Relaxed structures: Fm-3m NbN(100) on P-4m2 Ga2AsP(100) [zincblende (110)]

9 cells of NbN(100) on 4 of Ga2AsP(100), with [01-2] along [021]; the film is strained by +2.8% and −3.0% in the plane and +0.3% along its normal. The learned potential PET-MAD placed the film on the substrate, for up to three pairs of terminations. DFT then relaxed up to 6 Å on each side of the interface, with the rest of the substrate held and the rest of the film rigid, and the same atoms of each slab alone.

The strained slab of Fm-3m NbN(100) alone (54 N and 54 Nb atoms), relaxed in r2SCAN+rVV10:
108
Lattice="7.8245 5.5611 0 -7.8245 5.5611 0 0 0 25.6" pbc="T T F"
N 3.51 8.426 7.042
N -0.023 3.509 7.081
N 1.758 5.942 7.103
N -0.813 7.808 7.133
N 4.331 4.11 7.172
N -2.595 5.34 7.155
N 6.115 6.563 7.159
N -5.156 7.167 7.196
N 0.869 10.281 7.22
Nb -2.171 3.167 7.444
Nb 3.893 6.324 7.45
Nb 1.368 8.101 7.449
Nb 0.462 1.402 7.466
Nb 2.133 3.78 7.462
Nb -4.769 4.97 7.468
Nb -0.41 5.649 7.455
Nb -2.981 7.517 7.47
Nb -1.323 9.958 7.484
Nb 0.11 3.41 9.387
Nb 4.494 4.087 9.436
Nb -2.447 5.353 9.437
Nb 1.842 5.877 9.404
Nb 6.111 6.418 9.425
Nb -5.229 7.018 9.45
Nb -0.845 7.66 9.424
Nb 3.553 8.339 9.375
N -2.09 3.114 9.522
N 1.341 8.079 9.53
Nb 1.043 10.309 9.469
N 0.408 1.268 9.588
N 2.297 3.694 9.553
N -4.587 4.924 9.563
N -0.284 5.541 9.57
N 3.965 6.205 9.582
N -3.067 7.472 9.565
N -1.127 9.852 9.572
N -0.027 3.488 11.617
N -0.838 7.779 11.647
N 3.479 8.41 11.609
N 4.309 4.123 11.651
N -2.613 5.34 11.657
N 1.745 5.939 11.65
N 6.105 6.546 11.667
N -5.176 7.16 11.673
N 0.845 10.295 11.672
Nb 0.428 1.381 11.847
Nb -2.202 3.176 11.828
Nb 2.13 3.77 11.83
Nb -4.802 4.99 11.818
Nb -0.458 5.63 11.833
Nb -3.028 7.565 11.829
Nb 1.303 8.149 11.827
Nb -1.34 9.932 11.82
Nb 3.886 6.294 11.851
N 0.735 1.096 13.907
N -1.873 2.95 13.907
Nb 0.301 3.259 13.907
N 2.474 3.568 13.907
Nb 4.648 3.877 13.907
N -4.481 4.803 13.907
Nb -2.307 5.112 13.907
N -0.134 5.421 13.907
Nb 2.04 5.73 13.907
N 4.213 6.039 13.907
Nb 6.386 6.348 13.907
Nb -4.915 6.966 13.907
N -2.742 7.275 13.907
Nb -0.569 7.584 13.907
N 1.605 7.893 13.907
Nb 3.778 8.202 13.907
N -1.003 9.747 13.907
Nb 1.17 10.056 13.907
N 0.302 3.261 16.072
N 4.649 3.879 16.072
N -2.306 5.115 16.072
N 2.041 5.732 16.072
N 6.388 6.35 16.072
N -4.914 6.968 16.072
N -0.568 7.586 16.072
N 3.779 8.204 16.072
N 1.171 10.058 16.072
Nb 0.737 1.1 16.261
Nb -1.871 2.954 16.261
Nb 2.476 3.572 16.261
Nb -4.479 4.808 16.261
Nb -0.132 5.426 16.261
Nb 4.215 6.043 16.261
Nb -2.74 7.279 16.261
Nb 1.607 7.897 16.261
Nb -1.002 9.751 16.261
Nb 0.304 3.265 18.186
Nb 4.651 3.883 18.186
Nb -2.304 5.119 18.186
Nb 2.043 5.737 18.186
Nb 6.389 6.355 18.186
Nb -4.912 6.973 18.186
Nb -0.566 7.591 18.186
Nb 3.781 8.209 18.186
Nb 1.173 10.062 18.186
N 0.74 1.101 18.457
N -1.869 2.955 18.457
N 2.478 3.573 18.457
N -4.477 4.808 18.457
N -0.13 5.426 18.457
N 4.217 6.044 18.457
N -2.738 7.28 18.457
N 1.609 7.898 18.457
N -0.999 9.752 18.457

The interface (24 As, 48 Ga, 54 N, 54 Nb and 24 P atoms), relaxed in r2SCAN+rVV10:
204
Lattice="7.8245 5.5611 0 -7.8245 5.5611 0 0 0 50.4" pbc="T T F"
P -1.956 2.947 7.471
P 1.956 2.947 7.471
P -1.956 8.508 7.471
P 1.956 8.508 7.471
Ga -0.001 1.808 8.013
Ga -3.914 7.369 8.013
Ga -0.001 7.369 8.013
Ga 3.911 7.369 8.013
Ga -1.951 4.116 9.539
Ga 1.961 4.116 9.539
Ga -1.951 9.678 9.539
Ga 1.961 9.678 9.539
As -3.908 5.553 9.583
As 0.005 5.553 9.583
As 3.917 5.553 9.583
As 0.005 11.114 9.583
P -1.955 2.796 11.54
P 1.958 2.796 11.54
P -1.955 8.357 11.54
P 1.958 8.357 11.54
Ga 0.002 1.444 11.554
Ga -3.91 7.005 11.554
Ga 0.002 7.005 11.554
Ga 3.914 7.005 11.554
As 0 0 13.501
Ga -1.956 4.122 13.501
Ga 1.956 4.122 13.501
As -3.912 5.561 13.501
As 0 5.561 13.501
As 3.912 5.561 13.501
Ga -1.956 9.683 13.501
Ga 1.956 9.683 13.501
Ga 0 1.439 15.457
P -1.956 2.781 15.457
P 1.956 2.781 15.457
Ga -3.912 7 15.457
Ga 0 7 15.457
Ga 3.912 7 15.457
P -1.956 8.342 15.457
P 1.956 8.342 15.457
As 0 0 17.413
Ga -1.956 4.122 17.413
Ga 1.956 4.122 17.413
As -3.912 5.561 17.413
As 0 5.561 17.413
As 3.912 5.561 17.413
Ga -1.956 9.683 17.413
Ga 1.956 9.683 17.413
Ga 0 1.439 19.369
P -1.956 2.781 19.369
P 1.956 2.781 19.369
Ga -3.912 7 19.369
Ga 0 7 19.369
Ga 3.912 7 19.369
P -1.956 8.342 19.369
P 1.956 8.342 19.369
As 0 0 21.325
Ga -1.956 4.122 21.325
Ga 1.956 4.122 21.325
As -3.912 5.561 21.325
As 0 5.561 21.325
As 3.912 5.561 21.325
Ga -1.956 9.683 21.325
Ga 1.956 9.683 21.325
Ga 0 1.439 23.282
P -1.956 2.781 23.282
P 1.956 2.781 23.282
Ga -3.912 7 23.282
Ga 0 7 23.282
Ga 3.912 7 23.282
P -1.956 8.342 23.282
P 1.956 8.342 23.282
Ga -1.952 4.133 25.222
Ga 1.984 4.153 25.218
As -3.92 5.553 25.244
As 7.807 5.568 25.248
Ga -1.973 9.69 25.23
Ga 1.941 9.695 25.206
As 0.01 5.568 25.258
As 3.929 5.61 25.283
P 1.95 2.811 27.138
Ga 0.033 1.48 27.191
P -1.942 2.798 27.209
Ga -3.944 7.044 27.163
Ga -0.048 7.019 27.222
P -1.978 8.342 27.166
P 1.963 8.323 27.164
Ga 3.916 6.97 27.341
Ga -5.917 4.47 28.724
Ga -1.839 4.521 28.787
As -0.1 0.077 29.158
Ga 1.96 3.895 29.25
As 3.891 5.455 29.212
Ga -1.947 9.544 29.199
As -3.876 5.689 29.283
As 0.212 5.689 29.3
N -5.739 6.411 31.636
N -0.416 2.686 31.737
Nb 0.02 0.516 31.842
Nb 1.77 2.953 31.843
N 3.943 3.267 31.822
N 5.797 5.644 31.759
N -1.427 6.957 31.812
N 0.468 9.38 31.775
Nb 3.691 5.536 31.908
Nb -3.637 6.6 31.889
Nb 0.773 7.12 31.919
N 3.035 7.624 31.938
Nb -1.675 9.02 31.858
Nb -2.566 2.209 31.998
Nb -5.212 4.315 31.956
N -3.009 4.449 31.971
Nb -0.781 4.905 31.954
N 1.467 5.076 31.97
Nb 5.642 5.784 33.918
Nb -5.601 6.311 33.851
Nb -0.245 2.715 33.972
Nb 3.976 3.251 33.982
Nb -1.237 7.079 33.987
Nb 0.308 9.331 33.97
N 0.032 0.463 34.08
N -2.431 2.357 34.101
N 1.9 2.875 34.119
N -5.346 4.174 34.088
Nb -3.127 4.397 34.092
N -0.947 4.848 34.101
Nb 1.271 4.98 34.074
N 3.466 5.437 34.141
N -3.422 6.63 34.102
N 0.993 7.207 34.076
Nb 3.162 7.674 34.083
N -1.804 9.219 34.146
N 5.817 5.644 36.206
N -5.718 6.436 36.155
N -1.425 6.943 36.23
N 0.493 9.371 36.236
Nb 0.075 0.426 36.337
Nb -2.624 2.211 36.306
N -0.433 2.646 36.254
Nb 1.721 3.008 36.337
N 3.938 3.283 36.288
Nb -5.172 4.317 36.321
N -2.937 4.445 36.328
Nb -0.739 4.907 36.293
N 1.495 5.118 36.285
Nb 3.681 5.561 36.32
Nb -3.614 6.591 36.317
Nb 0.791 7.151 36.279
N 2.957 7.664 36.314
Nb -1.68 9.049 36.366
N 0.026 0.478 38.476
N -2.582 2.332 38.476
Nb -0.408 2.64 38.476
N 1.765 2.949 38.476
Nb 3.938 3.258 38.476
N -5.19 4.185 38.476
Nb -3.017 4.494 38.476
N -0.843 4.803 38.476
Nb 1.33 5.112 38.476
N 3.504 5.421 38.476
Nb 5.677 5.73 38.476
Nb -5.625 6.348 38.476
N -3.451 6.657 38.476
Nb -1.278 6.966 38.476
N 0.896 7.275 38.476
Nb 3.069 7.584 38.476
N -1.712 9.129 38.476
Nb 0.461 9.437 38.476
N -0.407 2.643 40.641
N 3.939 3.26 40.641
N -3.016 4.496 40.641
N 1.331 5.114 40.641
N 5.678 5.732 40.641
N -5.624 6.35 40.641
N -1.277 6.968 40.641
N 3.07 7.586 40.641
N 0.462 9.44 40.641
Nb 0.028 0.482 40.83
Nb -2.58 2.336 40.83
Nb 1.767 2.954 40.83
Nb -5.188 4.189 40.83
Nb -0.841 4.807 40.83
Nb 3.506 5.425 40.83
Nb -3.45 6.661 40.83
Nb 0.897 7.279 40.83
Nb -1.711 9.133 40.83
Nb -0.405 2.647 42.755
Nb 3.941 3.265 42.755
Nb -3.014 4.501 42.755
Nb 1.333 5.119 42.755
Nb 5.68 5.737 42.755
Nb -5.622 6.354 42.755
Nb -1.275 6.972 42.755
Nb 3.072 7.59 42.755
Nb 0.464 9.444 42.755
N 0.03 0.483 43.026
N -2.578 2.336 43.026
N 1.769 2.954 43.026
N -5.186 4.19 43.026
N -0.839 4.808 43.026
N 3.508 5.426 43.026
N -3.447 6.662 43.026
N 0.9 7.28 43.026
N -1.708 9.133 43.026
